Relaxed structures from a DFT study of one triplet O2 molecule in organosilicate glass (SiCOH) with one methyl group to three Si (modelled as Si30C10O55H30)

They can include metastable forms, forms that only their symmetry keeps from distorting, and reference structures, such as a clean host or a free molecule. Many lattices were held, and may come from another functional. Learned potentials proposed many of the starting structures, and made any amorphous part.

A cell of the film with one added O2 (10 C, 30 H, 57 O and 30 Si atoms, net moment 2 μB), relaxed in r2SCAN+rVV10:
127
Lattice="12.0068 0.1741 -0.2064 0.1736 11.9403 -0.0098 -0.2065 -0.0116 12.2432" pbc="T T T"
H 2.818 0.511 0.043
O 8.922 1.961 -0.017
H 2.775 9.443 0.047
C 11.235 0.304 0.121
O 6.752 3.462 0.221
O 8.792 8.663 0.171
O 8.729 11.29 0.234
H 11.868 1.168 0.342
Si 8.345 3.409 0.417
O 6.503 9.983 0.362
Si 3.098 4.954 0.486
Si 9.507 0.599 0.649
H 11.827 11.368 0.619
Si 8.053 9.947 0.821
Si 5.046 9.536 0.911
O 3.526 6.268 1.312
O 2.458 3.89 1.527
O 5.293 8.134 1.701
O 8.697 3.715 1.952
O 4.57 10.622 2.037
O 9.407 0.748 2.272
H 1.629 0.938 2.288
O 4.368 2.266 2.295
Si 4.515 6.915 2.4
O 8.219 9.856 2.432
O 6.806 1.235 2.73
Si 2.939 2.946 2.751
O 5.62 5.838 2.891
H 11.59 9.006 2.965
C 1.667 1.668 3.103
H 0.669 2.1 3.217
Si 8.291 1.026 3.4
Si 5.375 1.614 3.384
H 11.29 4.14 3.359
H 0.52 10.292 3.546
Si 8.868 3.851 3.556
H 10.471 5.676 3.632
Si 4.785 10.72 3.638
O 3.652 7.437 3.662
C 11.768 9.773 3.725
C 10.488 4.621 3.928
H 10.842 10.338 3.864
O 4.631 0.333 4.037
H 1.912 1.132 4.026
Si 7.805 10.183 3.961
O 3.277 3.826 4.104
O 6.196 10.06 4.095
O 8.71 2.353 4.205
O 7.646 4.708 4.153
Si 6.388 5.672 4.311
O 3.578 9.979 4.408
O 8.347 11.667 4.354
O 5.56 2.642 4.62
O 6.941 7.09 4.806
H 11.065 2.106 4.894
Si 3.359 8.439 4.893
H 10.742 4.578 4.989
O 8.47 9.165 5.021
H 11.787 0.497 5.051
Si 4.483 3.715 5.2
O 5.302 5.098 5.381
O 1.841 8.267 5.374
Si 0.335 8.854 5.508
C 11.209 1.266 5.572
O 11.427 7.753 5.731
H 10.226 0.846 5.808
Si 7.814 7.936 5.857
O 4.359 8.124 6.106
O 9.009 7.083 6.523
O 3.918 3.264 6.638
O 0.308 9.991 6.684
O 1.544 2.204 6.927
Si 10.58 7.054 6.906
O 6.823 8.443 7.016
O 3.668 0.638 7.064
O 11.018 5.501 7.11
Si 0.08 1.591 7.297
Si 3.082 2.122 7.408
Si 5.247 8.64 7.362
O 5.048 10.249 7.567
O 11.297 2.944 7.905
Si 3.929 11.292 8.047
O 2.504 10.513 8.057
Si 0.891 10.625 8.052
O 0.284 0.245 8.229
O 10.823 7.88 8.279
Si 11.169 4.48 8.371
H 4.773 6.596 8.561
H 8.235 9.321 8.7
C 4.726 7.658 8.82
O 8.354 1.566 8.968
O 3.191 2.334 9.011
H 5.274 4.364 9.02
H 3.684 7.891 9.069
O 9.292 0.804 9.167
O 9.857 4.664 9.321
O 0.331 9.762 9.303
H 6.9 3.79 9.403
O 0.469 4.76 9.443
Si 11.634 8.547 9.517
O 4.264 11.86 9.534
H 5.342 7.82 9.708
C 6.041 4.341 9.801
C 7.989 9.486 9.75
H 6.914 9.339 9.875
H 6.367 5.366 10.002
H 8.199 10.533 9.992
Si 3.649 1.34 10.241
O 0.737 7.299 10.237
O 8.834 6.828 10.516
Si 9.645 5.446 10.735
Si 0.546 5.757 10.73
O 10.572 8.836 10.694
H 1.451 0.51 10.941
Si 8.994 8.419 10.85
O 4.926 1.998 10.981
H 3.655 10.159 11.091
Si 5.402 3.521 11.317
O 11.134 5.787 11.313
H 3.642 8.405 11.344
H 11.246 12.045 11.277
C 2.266 1.067 11.414
O 8.84 4.519 11.747
O 1.762 5.357 11.671
H 1.862 2.02 11.771
C 3.568 9.373 11.846
O 4.137 4.334 11.93

A cell of the film with one added O2 (10 C, 30 H, 57 O and 30 Si atoms, net moment 2 μB), relaxed in r2SCAN+rVV10:
127
Lattice="12.0068 0.1741 -0.2064 0.1736 11.9403 -0.0098 -0.2065 -0.0116 12.2432" pbc="T T T"
O 8.923 1.955 -0.044
C 11.21 0.266 0.079
H 2.797 0.506 0.054
H 2.747 9.421 0.074
O 8.782 8.665 0.155
O 8.692 11.291 0.218
H 11.864 1.108 0.322
O 6.757 3.453 0.252
Si 8.356 3.402 0.408
O 6.481 9.963 0.351
Si 3.092 4.95 0.507
H 11.786 11.305 0.543
Si 9.491 0.586 0.623
Si 8.032 9.941 0.807
Si 5.026 9.533 0.919
O 3.498 6.274 1.329
O 2.461 3.885 1.551
O 5.27 8.136 1.717
O 8.756 3.698 1.933
O 4.57 10.627 2.045
O 9.405 0.734 2.247
H 1.633 0.933 2.301
O 4.374 2.262 2.311
Si 4.493 6.916 2.415
O 8.206 9.848 2.417
O 6.81 1.228 2.732
Si 2.944 2.939 2.771
O 5.599 5.838 2.897
H 11.609 9.009 2.975
C 1.672 1.661 3.119
H 0.674 2.094 3.232
Si 8.3 1.013 3.386
Si 5.383 1.607 3.396
H 11.305 4.16 3.407
Si 8.882 3.841 3.539
H 0.532 10.298 3.559
Si 4.791 10.716 3.646
H 10.461 5.685 3.666
O 3.636 7.432 3.683
C 11.781 9.778 3.735
H 10.852 10.34 3.869
H 1.914 1.121 4.04
C 10.481 4.628 3.955
Si 7.811 10.173 3.95
O 4.639 0.327 4.05
O 3.286 3.814 4.126
O 7.631 4.685 4.093
O 6.202 10.054 4.1
O 8.729 2.341 4.186
Si 6.391 5.659 4.301
O 8.362 11.654 4.341
O 3.586 9.975 4.419
O 5.573 2.629 4.637
O 6.962 7.067 4.805
H 11.078 2.114 4.906
Si 3.361 8.439 4.913
H 10.704 4.581 5.024
O 8.482 9.149 5.002
H 11.786 0.497 5.056
Si 4.497 3.704 5.217
O 5.322 5.085 5.388
O 1.846 8.276 5.402
Si 0.339 8.861 5.522
C 11.217 1.27 5.582
O 11.43 7.758 5.738
H 10.232 0.859 5.819
Si 7.828 7.927 5.85
O 4.366 8.122 6.121
O 9.019 7.081 6.533
O 3.936 3.26 6.659
O 0.306 9.996 6.699
O 1.56 2.195 6.943
O 8.216 3.628 6.908
Si 10.59 7.053 6.914
O 6.835 8.451 7.001
O 3.69 0.637 7.084
O 11.034 5.501 7.112
O 7.887 2.486 7.204
Si 0.091 1.589 7.307
Si 3.097 2.118 7.427
Si 5.264 8.637 7.37
O 5.057 10.243 7.59
O 11.304 2.941 7.909
O 2.511 10.517 8.064
Si 0.897 10.625 8.065
Si 3.94 11.289 8.066
O 0.285 0.244 8.244
O 10.838 7.874 8.289
Si 11.175 4.479 8.372
H 4.838 6.586 8.582
H 8.248 9.294 8.677
C 4.77 7.649 8.834
O 3.202 2.332 9.03
H 5.299 4.323 9.037
H 3.725 7.862 9.087
O 9.861 4.667 9.317
O 0.347 9.754 9.315
H 6.916 3.75 9.46
O 0.472 4.755 9.451
Si 11.65 8.539 9.529
O 4.266 11.856 9.556
H 5.387 7.83 9.717
C 8.029 9.504 9.725
C 6.052 4.312 9.831
H 6.95 9.416 9.871
H 8.294 10.546 9.93
H 6.381 5.339 10.019
Si 3.646 1.335 10.263
O 0.749 7.29 10.251
O 8.836 6.833 10.505
Si 9.642 5.449 10.729
Si 0.547 5.747 10.74
O 10.587 8.827 10.706
Si 9.003 8.424 10.84
H 1.44 0.503 10.944
O 4.912 1.993 11.024
H 3.609 10.162 11.117
H 11.209 12.043 11.228
O 11.129 5.784 11.316
C 2.251 1.06 11.423
Si 5.401 3.513 11.353
H 3.619 8.406 11.351
O 8.824 4.521 11.729
O 1.757 5.334 11.683
H 1.844 2.014 11.776
C 3.537 9.368 11.864
O 4.146 4.343 11.965

A cell of the film with one added O2 (10 C, 30 H, 57 O and 30 Si atoms, net moment 2 μB), relaxed in r2SCAN+rVV10:
127
Lattice="12.0068 0.1741 -0.2064 0.1736 11.9403 -0.0098 -0.2065 -0.0116 12.2432" pbc="T T T"
O 8.931 1.945 0.005
C 11.254 0.309 0.138
H 2.853 0.493 0.061
H 2.804 9.379 0.059
O 6.772 3.462 0.234
O 8.812 8.646 0.202
O 8.764 11.272 0.263
H 11.886 1.173 0.362
Si 8.364 3.397 0.439
O 6.53 9.981 0.371
Si 3.132 4.954 0.471
H 11.856 11.367 0.616
Si 9.527 0.591 0.676
Si 8.075 9.935 0.846
Si 5.073 9.535 0.919
O 3.579 6.279 1.271
O 2.49 3.915 1.535
O 0.737 7.545 1.468
O 5.327 8.144 1.727
O 8.712 3.699 1.975
O 4.591 10.633 2.03
O 9.422 0.744 2.298
H 1.65 0.956 2.27
O 4.388 2.28 2.306
O 0.589 6.64 2.279
Si 4.534 6.916 2.394
O 8.227 9.845 2.459
O 6.82 1.238 2.75
Si 2.957 2.961 2.756
O 5.622 5.83 2.9
C 1.679 1.685 3.087
H 11.258 9.069 3.074
H 0.68 2.119 3.188
Si 8.303 1.025 3.423
Si 5.385 1.618 3.397
H 11.297 4.17 3.372
H 0.416 10.219 3.475
Si 8.878 3.846 3.578
O 3.636 7.431 3.636
Si 4.79 10.725 3.634
H 10.458 5.689 3.67
C 11.643 9.813 3.776
O 4.631 0.338 4.038
H 1.909 1.146 4.012
C 10.49 4.63 3.952
Si 7.807 10.183 3.983
H 10.827 10.499 4.022
O 3.286 3.827 4.12
O 6.196 10.067 4.108
O 8.724 2.35 4.232
O 7.647 4.698 4.165
Si 6.393 5.666 4.318
O 3.574 9.979 4.383
O 8.352 11.665 4.374
O 5.567 2.64 4.638
O 6.95 7.088 4.8
H 11.107 2.112 4.885
Si 3.333 8.44 4.861
H 11.854 0.515 5.045
H 10.75 4.577 5.011
O 8.459 9.169 5.055
Si 4.49 3.714 5.217
O 1.801 8.282 5.301
O 5.309 5.099 5.394
Si 0.301 8.862 5.508
C 11.251 1.268 5.56
H 10.272 0.83 5.773
O 11.418 7.749 5.753
Si 7.802 7.928 5.872
O 4.313 8.12 6.09
O 8.997 7.082 6.548
O 3.928 3.261 6.656
O 0.319 9.981 6.7
Si 10.569 7.052 6.926
O 1.559 2.201 6.962
O 6.786 8.411 7.02
O 3.681 0.632 7.079
O 11.007 5.498 7.123
Si 0.088 1.59 7.306
Si 3.099 2.117 7.43
Si 5.208 8.615 7.351
O 5.03 10.224 7.569
O 11.294 2.94 7.905
O 2.499 10.524 8.084
Si 0.886 10.624 8.068
Si 3.932 11.284 8.06
O 0.267 0.241 8.239
O 10.816 7.874 8.3
Si 11.17 4.474 8.379
H 4.717 6.562 8.53
H 8.226 9.261 8.724
C 4.683 7.621 8.801
O 3.222 2.325 9.033
H 5.318 4.324 9.013
H 3.648 7.862 9.068
O 9.868 4.653 9.341
O 0.326 9.758 9.317
H 6.938 3.741 9.408
O 0.477 4.755 9.441
Si 11.637 8.54 9.533
O 4.286 11.845 9.545
H 5.314 7.767 9.681
C 6.082 4.303 9.797
C 7.992 9.453 9.772
H 6.918 9.305 9.911
H 6.416 5.329 9.986
H 8.2 10.506 9.985
O 0.748 7.294 10.239
Si 3.679 1.324 10.258
O 8.851 6.811 10.548
Si 0.564 5.75 10.73
O 10.584 8.823 10.719
Si 9.667 5.432 10.759
Si 9.007 8.403 10.88
H 1.48 0.499 10.964
O 4.961 1.976 10.996
H 3.659 10.147 11.11
Si 5.432 3.503 11.319
O 11.16 5.774 11.326
H 3.701 8.39 11.34
H 11.252 12.067 11.29
C 2.299 1.052 11.435
O 1.789 5.349 11.658
H 1.9 2.006 11.796
O 8.872 4.503 11.777
O 4.158 4.316 11.913
C 3.598 9.349 11.854

A cell of the film with one added O2 (10 C, 30 H, 57 O and 30 Si atoms, net moment 2 μB), relaxed in r2SCAN+rVV10:
127
Lattice="12.0068 0.1741 -0.2064 0.1736 11.9403 -0.0098 -0.2065 -0.0116 12.2432" pbc="T T T"
O 9.007 1.961 -0.066
H 2.672 0.488 0.006
O 6.785 3.386 0.106
H 2.725 9.436 0.079
C 11.333 12.047 0.13
O 8.888 8.736 0.171
O 8.569 11.348 0.243
Si 8.371 3.39 0.349
O 6.485 9.816 0.333
H 11.872 0.898 0.387
Si 3.114 4.966 0.452
Si 9.46 0.571 0.639
O 7.123 6.427 0.581
H 11.649 11.124 0.628
Si 8.022 9.941 0.815
Si 5.002 9.557 0.929
O 3.494 6.311 1.258
O 2.46 3.929 1.512
O 8.662 3.705 1.895
O 5.12 8.24 1.875
O 4.645 10.764 1.974
O 9.357 0.764 2.255
H 1.598 0.991 2.282
O 4.337 2.291 2.318
Si 4.382 6.934 2.443
O 8.178 9.861 2.428
O 6.753 1.244 2.761
Si 2.913 2.991 2.751
O 5.516 5.88 2.914
H 11.58 9.027 2.92
C 1.621 1.731 3.09
H 0.623 2.171 3.175
H 11.234 4.202 3.318
Si 8.253 1.045 3.395
Si 5.323 1.627 3.417
Si 8.816 3.872 3.498
H 0.49 10.323 3.509
H 10.388 5.727 3.567
Si 4.767 10.75 3.593
O 3.454 7.346 3.7
C 11.732 9.806 3.674
H 10.799 10.367 3.779
C 10.418 4.675 3.874
H 1.84 1.203 4.024
Si 7.777 10.206 3.958
O 4.566 0.347 4.061
O 3.246 3.871 4.106
O 7.571 4.716 4.064
O 6.167 10.103 4.099
O 8.68 2.385 4.177
Si 6.339 5.696 4.298
O 3.538 9.944 4.254
O 8.336 11.683 4.348
O 5.503 2.65 4.659
O 6.931 7.096 4.797
H 11.025 2.141 4.863
H 10.664 4.646 4.938
Si 3.281 8.456 4.865
H 11.756 0.533 4.996
O 8.439 9.184 5.016
Si 4.441 3.75 5.215
O 5.284 5.119 5.396
O 1.784 8.373 5.423
C 11.174 1.291 5.529
Si 0.257 8.91 5.483
O 11.362 7.791 5.681
H 10.195 0.862 5.759
Si 7.782 7.957 5.854
O 4.328 8.183 6.048
O 8.973 7.118 6.546
O 3.857 3.33 6.655
O 0.168 10.045 6.657
O 1.512 2.198 6.894
Si 10.555 7.082 6.879
O 6.776 8.471 6.998
O 3.686 0.701 7.054
O 11.002 5.528 7.052
Si 0.038 1.609 7.26
Si 5.198 8.676 7.326
Si 3.042 2.159 7.402
O 5.008 10.284 7.551
O 11.261 2.972 7.854
O 2.446 10.566 7.894
Si 0.836 10.659 7.994
Si 3.876 11.327 8.001
O 0.218 0.272 8.211
Si 11.158 4.511 8.316
O 10.848 7.889 8.253
H 4.738 6.625 8.533
H 8.262 9.291 8.689
C 4.668 7.69 8.778
O 3.112 2.354 9.01
H 5.155 4.29 8.966
H 3.621 7.906 9.02
H 6.753 3.598 9.262
O 9.86 4.716 9.276
O 0.373 9.765 9.262
O 0.474 4.776 9.372
Si 11.676 8.553 9.482
O 4.124 11.851 9.521
C 5.966 4.224 9.699
H 5.275 7.875 9.668
C 8.03 9.488 9.737
H 6.382 5.225 9.848
H 6.96 9.323 9.882
H 8.224 10.546 9.941
Si 3.536 1.337 10.235
O 0.773 7.297 10.197
O 8.886 6.86 10.539
Si 9.679 5.463 10.712
Si 0.578 5.75 10.674
O 10.632 8.856 10.672
Si 9.056 8.454 10.849
H 1.31 0.567 10.903
O 4.82 1.964 10.992
H 3.597 10.152 11.113
Si 5.375 3.472 11.271
O 11.179 5.774 11.28
H 11.174 11.86 11.293
C 2.14 1.082 11.395
H 3.601 8.4 11.382
O 1.807 5.323 11.587
O 8.868 4.517 11.702
H 1.768 2.038 11.78
O 6.174 6.729 11.902
C 3.518 9.372 11.875
O 4.185 4.345 11.952

A cell of the film with one added O2 (10 C, 30 H, 57 O and 30 Si atoms, net moment 2 μB), relaxed in r2SCAN+rVV10:
127
Lattice="12.0068 0.1741 -0.2064 0.1736 11.9403 -0.0098 -0.2065 -0.0116 12.2432" pbc="T T T"
O 9.005 1.956 -0.071
H 2.705 0.492 0.014
O 6.788 3.391 0.108
H 2.729 9.47 0.055
C 11.328 12.04 0.131
O 8.899 8.74 0.174
O 8.56 11.348 0.247
Si 8.375 3.386 0.346
O 6.488 9.799 0.332
H 11.871 0.885 0.398
Si 3.11 4.965 0.448
Si 9.457 0.568 0.64
H 11.638 11.111 0.622
O 7.255 6.427 0.73
Si 8.023 9.937 0.818
Si 5.002 9.553 0.926
O 3.486 6.313 1.25
O 2.454 3.932 1.51
O 8.673 3.695 1.892
O 5.107 8.242 1.88
O 4.649 10.766 1.965
O 9.355 0.764 2.256
H 1.595 0.996 2.275
O 4.337 2.298 2.314
Si 4.368 6.934 2.44
O 8.175 9.858 2.431
Si 2.911 2.994 2.748
O 6.752 1.247 2.761
O 5.499 5.88 2.913
H 11.569 9.036 2.92
C 1.622 1.731 3.087
H 0.625 2.171 3.179
H 11.233 4.197 3.337
Si 8.251 1.047 3.396
Si 5.321 1.629 3.414
Si 8.814 3.872 3.495
H 10.384 5.727 3.541
H 0.481 10.332 3.507
Si 4.763 10.751 3.585
O 3.435 7.345 3.695
C 11.723 9.814 3.674
H 10.791 10.375 3.78
C 10.411 4.683 3.873
H 1.845 1.199 4.017
O 7.56 4.712 4.046
Si 7.771 10.207 3.959
O 4.559 0.349 4.052
O 3.244 3.873 4.104
O 6.162 10.106 4.098
O 8.68 2.386 4.18
O 3.533 9.943 4.241
Si 6.332 5.695 4.29
O 8.332 11.685 4.348
O 5.497 2.648 4.659
O 6.932 7.093 4.787
H 11.034 2.134 4.852
H 10.645 4.676 4.94
Si 3.272 8.458 4.857
H 11.778 0.533 4.994
O 8.43 9.186 5.021
Si 4.438 3.751 5.214
O 5.283 5.119 5.394
O 1.777 8.382 5.421
C 11.184 1.286 5.52
Si 0.25 8.918 5.481
H 10.206 0.849 5.741
O 11.355 7.799 5.678
Si 7.775 7.954 5.852
O 4.321 8.183 6.038
O 8.968 7.117 6.543
O 3.853 3.333 6.654
O 0.164 10.051 6.657
O 1.508 2.205 6.898
Si 10.551 7.087 6.875
O 3.68 0.703 7.047
O 11.002 5.533 7.047
O 6.765 8.458 6.996
Si 0.034 1.611 7.257
Si 5.188 8.674 7.32
Si 3.039 2.162 7.402
O 5.003 10.284 7.539
O 11.247 2.974 7.841
O 2.443 10.572 7.898
Si 0.833 10.664 7.995
Si 3.876 11.329 7.995
O 0.213 0.276 8.212
Si 11.153 4.512 8.307
O 10.842 7.893 8.25
H 4.706 6.629 8.529
H 8.254 9.277 8.691
C 4.648 7.695 8.774
O 3.115 2.353 9.009
H 5.162 4.305 8.969
H 3.604 7.923 9.018
H 6.772 3.642 9.272
O 9.857 4.722 9.27
O 0.371 9.766 9.261
O 0.471 4.772 9.363
Si 11.676 8.552 9.478
O 4.137 11.853 9.513
C 5.968 4.25 9.706
H 5.258 7.873 9.664
C 8.028 9.481 9.739
H 6.363 5.257 9.866
H 6.958 9.315 9.892
H 8.22 10.541 9.934
Si 3.55 1.337 10.231
O 0.773 7.294 10.187
O 8.886 6.859 10.546
Si 9.68 5.462 10.709
Si 0.579 5.746 10.664
O 10.635 8.853 10.671
H 1.333 0.55 10.917
Si 9.059 8.453 10.851
O 4.836 1.969 10.98
H 3.632 10.12 11.081
Si 5.38 3.479 11.271
O 11.182 5.771 11.274
H 11.172 11.863 11.293
C 2.162 1.076 11.401
H 3.588 8.377 11.403
O 1.809 5.318 11.575
O 8.874 4.51 11.697
H 1.783 2.031 11.782
C 3.525 9.366 11.865
O 4.183 4.339 11.955
O 6.263 6.636 12.061

A cell of the film with one added O2 (10 C, 30 H, 57 O and 30 Si atoms, net moment 2 μB), relaxed in r2SCAN+rVV10:
127
Lattice="11.9281 0.253 0.5191 0.2599 12.0237 -0.0703 0.5195 -0.0606 11.5323" pbc="T T T"
O 10.502 1.758 0.447
Si 4.702 11.109 0.399
O 6.231 11.646 0.392
C 0.612 9.718 0.459
O 1.041 1.058 0.615
H 11.844 10.728 0.602
H 12.092 8.984 0.819
O 3.482 0.207 1.087
Si 9.073 5.795 1.235
O 5.15 7.219 1.19
O 8.547 7.325 1.161
O 4.282 3.03 1.346
H 6.969 4.577 1.344
O 4.594 9.771 1.285
O 12.02 3.746 1.394
Si 11.994 5.356 1.619
Si 8.192 8.818 1.625
Si 2.078 0.615 1.77
C 7.849 4.66 1.99
O 10.496 5.796 2.038
H 8.276 3.656 2.093
Si 5.24 8.541 2.112
Si 0.992 9.957 2.244
H 10.012 0.497 2.347
O 1.082 5.517 2.264
O 6.795 8.83 2.451
O 9.356 9.435 2.534
O 1.718 11.402 2.52
O 2.383 1.852 2.765
Si 3.651 2.877 2.834
O 1.975 8.785 2.759
H 8.385 0.406 3.01
H 7.517 4.998 2.976
C 9.438 0.205 3.229
H 6.132 11.482 3.217
O 3.133 4.299 3.369
O 4.444 8.28 3.48
Si 9.992 10.475 3.61
Si 1.859 5.266 3.674
O 11.588 10.172 3.691
H 4.451 11.276 3.743
O 4.791 2.314 3.806
Si 2.885 8.212 3.975
H 9.742 0.848 4.064
C 5.461 11.532 4.082
O 2.458 6.669 4.216
H 0.393 3.535 4.606
H 7.597 1.766 4.667
O 8.355 7.119 4.716
H 5.781 10.765 4.796
Si 5.24 1.19 4.909
C 0.752 4.516 4.935
H 5.417 6.431 5.074
O 9.356 10.151 5.059
O 8.904 6.132 5.193
H 4.465 4.964 5.331
H 2.773 10.27 5.295
H 6.228 4.88 5.351
C 6.912 1.679 5.516
C 2.763 9.197 5.517
H 0.385 0.489 5.631
H 11.808 5.403 5.647
C 5.368 5.495 5.64
H 1.284 4.377 5.884
H 6.894 2.652 6.016
O 4.122 1.229 6.121
H 1.868 8.978 6.105
H 3.632 8.983 6.145
H 7.337 0.954 6.218
H 11.705 8.661 6.196
Si 9.702 9.985 6.63
C 0.452 0.565 6.723
H 10.389 7.642 6.793
C 10.885 8.61 6.92
H 0.899 1.53 6.97
H 1.39 11.803 7.003
O 10.238 11.389 7.231
O 8.266 9.682 7.33
Si 5.403 5.794 7.438
Si 3.966 1.316 7.712
O 9.797 1.963 7.736
O 6.858 6.422 7.856
O 4.232 6.83 7.912
H 11.308 8.631 7.93
Si 10.72 0.623 7.985
O 2.834 2.415 8.088
O 5.87 10.449 8.053
O 5.206 4.403 8.287
O 3.742 11.917 8.262
O 5.38 1.769 8.383
O 7.575 3.281 8.384
Si 7.314 9.941 8.578
O 3.537 9.291 8.65
Si 9.118 3.004 8.767
O 9.946 4.394 8.755
Si 6.052 3.155 8.89
Si 4.464 10.601 8.852
O 1.977 4.681 9.054
Si 3.537 7.726 9.066
Si 7.443 7.001 9.248
O 9.041 6.802 9.304
O 1.996 7.278 9.279
Si 2.306 3.147 9.419
O 7.08 8.563 9.391
O 11.621 6.298 9.513
O 10.77 0.413 9.62
O 7.948 11.008 9.622
Si 10.137 5.685 9.712
Si 1.166 5.948 9.661
O 0.958 2.431 9.97
O 9.139 2.366 10.258
O 4.753 10.749 10.425
O 5.982 3.184 10.515
O 6.699 6.253 10.484
O 4.364 7.561 10.452
O 3.371 3.01 10.633
Si 10.005 1.138 10.857
O 9.929 5.239 11.247
Si 8.129 11.087 11.232
O 1.034 5.792 11.264
Si 5.314 6.552 11.286
Si 4.681 3.572 11.402
H 2.042 9.708 11.382
Si 0.569 2.092 11.512
O 4.52 5.172 11.496
O 9.296 12.139 11.566
O 8.535 9.639 11.809

A cell of the film with one added O2 (10 C, 30 H, 57 O and 30 Si atoms, net moment 2 μB), relaxed in r2SCAN+rVV10:
127
Lattice="11.9281 0.253 0.5191 0.2599 12.0237 -0.0703 0.5195 -0.0606 11.5323" pbc="T T T"
Si 4.698 11.122 0.394
O 6.222 11.67 0.38
Si 11.968 2.405 0.505
C 0.614 9.743 0.461
O 1.027 1.056 0.624
H 11.845 10.751 0.602
H 12.096 9.008 0.818
O 3.475 0.215 1.085
Si 9.062 5.812 1.242
O 5.131 7.224 1.204
O 8.575 7.354 1.152
O 4.309 3.022 1.339
O 4.603 9.782 1.279
O 12.006 3.74 1.409
H 6.914 4.671 1.403
Si 11.984 5.347 1.642
Si 8.186 8.84 1.612
Si 2.075 0.626 1.774
C 7.81 4.73 2.028
O 10.483 5.79 2.046
H 8.199 3.712 2.148
Si 5.237 8.553 2.114
Si 0.984 9.977 2.249
H 10.029 0.55 2.334
O 1.054 5.497 2.306
O 6.795 8.827 2.45
O 9.342 9.496 2.505
O 1.722 11.415 2.534
O 2.388 1.871 2.757
Si 3.668 2.883 2.823
O 1.955 8.796 2.766
H 8.396 0.47 2.981
H 7.511 5.103 3.013
C 9.445 0.261 3.21
H 6.125 11.471 3.232
O 3.164 4.317 3.339
O 4.436 8.316 3.483
Si 9.979 10.527 3.589
Si 1.885 5.262 3.687
O 11.571 10.205 3.683
H 4.435 11.278 3.733
O 4.795 2.311 3.807
H 9.747 0.899 4.049
Si 2.877 8.228 3.975
C 5.442 11.527 4.087
O 2.474 6.677 4.207
H 7.6 1.696 4.698
H 0.476 3.518 4.685
O 9.604 3.723 4.81
H 5.746 10.758 4.806
Si 5.226 1.184 4.913
C 0.858 4.494 5.002
O 9.326 10.214 5.033
H 5.41 6.455 5.084
H 4.477 4.972 5.322
H 2.761 10.276 5.308
H 6.242 4.914 5.357
C 6.896 1.655 5.535
O 9.125 4.579 5.543
C 2.737 9.201 5.522
H 0.385 0.514 5.621
C 5.37 5.513 5.642
H 11.933 5.38 5.789
H 1.457 4.342 5.908
H 6.893 2.643 6.003
O 4.102 1.233 6.12
H 11.648 8.623 6.133
H 1.828 8.986 6.09
H 3.591 8.974 6.166
H 7.289 0.942 6.268
H 10.262 7.632 6.608
Si 9.682 9.997 6.596
C 0.453 0.594 6.713
C 10.803 8.559 6.827
H 0.88 1.569 6.957
H 1.406 11.846 6.993
O 10.277 11.364 7.229
O 8.244 9.727 7.303
Si 5.397 5.799 7.442
Si 3.953 1.318 7.712
O 9.785 1.95 7.725
H 11.192 8.486 7.848
O 6.853 6.418 7.866
O 4.224 6.83 7.925
Si 10.726 0.62 7.976
O 5.849 10.449 8.048
O 2.828 2.421 8.095
O 5.2 4.399 8.278
O 3.727 11.92 8.262
O 5.371 1.767 8.378
O 7.571 3.276 8.368
Si 7.302 9.956 8.563
O 3.521 9.291 8.659
Si 9.111 2.994 8.76
O 9.946 4.38 8.765
Si 6.049 3.153 8.879
Si 4.447 10.603 8.852
O 1.98 4.686 9.073
Si 3.527 7.726 9.078
O 9.039 6.792 9.309
Si 7.444 7.007 9.251
O 1.987 7.277 9.299
Si 2.307 3.149 9.431
O 7.092 8.573 9.371
O 11.615 6.285 9.543
O 10.776 0.415 9.613
O 7.931 11.027 9.607
Si 10.129 5.672 9.726
Si 1.162 5.944 9.687
O 0.959 2.436 9.981
O 9.123 2.35 10.248
O 4.743 10.758 10.423
O 5.989 3.187 10.503
O 6.699 6.276 10.497
O 4.357 7.566 10.462
O 3.378 3.006 10.639
Si 10.002 1.133 10.848
Si 8.115 11.098 11.217
O 9.903 5.227 11.26
O 1.039 5.786 11.291
Si 5.309 6.559 11.295
Si 4.693 3.571 11.399
H 2.045 9.735 11.387
O 4.527 5.171 11.497
O 9.299 12.128 11.557
O 8.498 9.641 11.788
O 11.013 1.7 11.971
